Relaxed structures from a DFT study of the gas-phase reaction CH3CH2SH + cyclo[OSiH2OSiH2OSiH2OSiH2] → CH3CH2SSiH2OSiH2OSiH2OSiH2OH; second reactant: a molecular model of a siloxane ring of four Si, surface modeled: silica

They can include metastable forms and fragments. Learned potentials proposed many of the starting structures.

A free molecule (2 C, 14 H, 4 O, 1 S and 4 Si atoms, singlet), relaxed in ωB97X-D3(BJ):
25
pbc="F F F"
C -1.27 -2.79 -1.084
H -1.914 -3.497 -0.54
H -1.754 -2.546 -2.043
H -0.317 -3.298 -1.3
C -1.043 -1.523 -0.272
H -0.412 -0.803 -0.811
H -1.993 -1.012 -0.059
S -0.293 -1.864 1.362
Si 1.76 -1.73 0.845
H 1.953 -2.375 -0.477
H 2.506 -2.419 1.918
O 2.272 -0.183 0.772
Si 2.373 1.153 -0.157
H 2.492 2.336 0.721
H 3.548 1.013 -1.048
O 1.044 1.282 -1.105
Si -0.207 2.315 -1.333
H 0.264 3.699 -1.078
H -0.685 2.142 -2.72
O -1.443 1.958 -0.331
Si -1.658 1.94 1.299
H -1.875 3.323 1.775
H -2.834 1.07 1.55
O -0.322 1.386 2.064
H -0.19 0.423 2.051
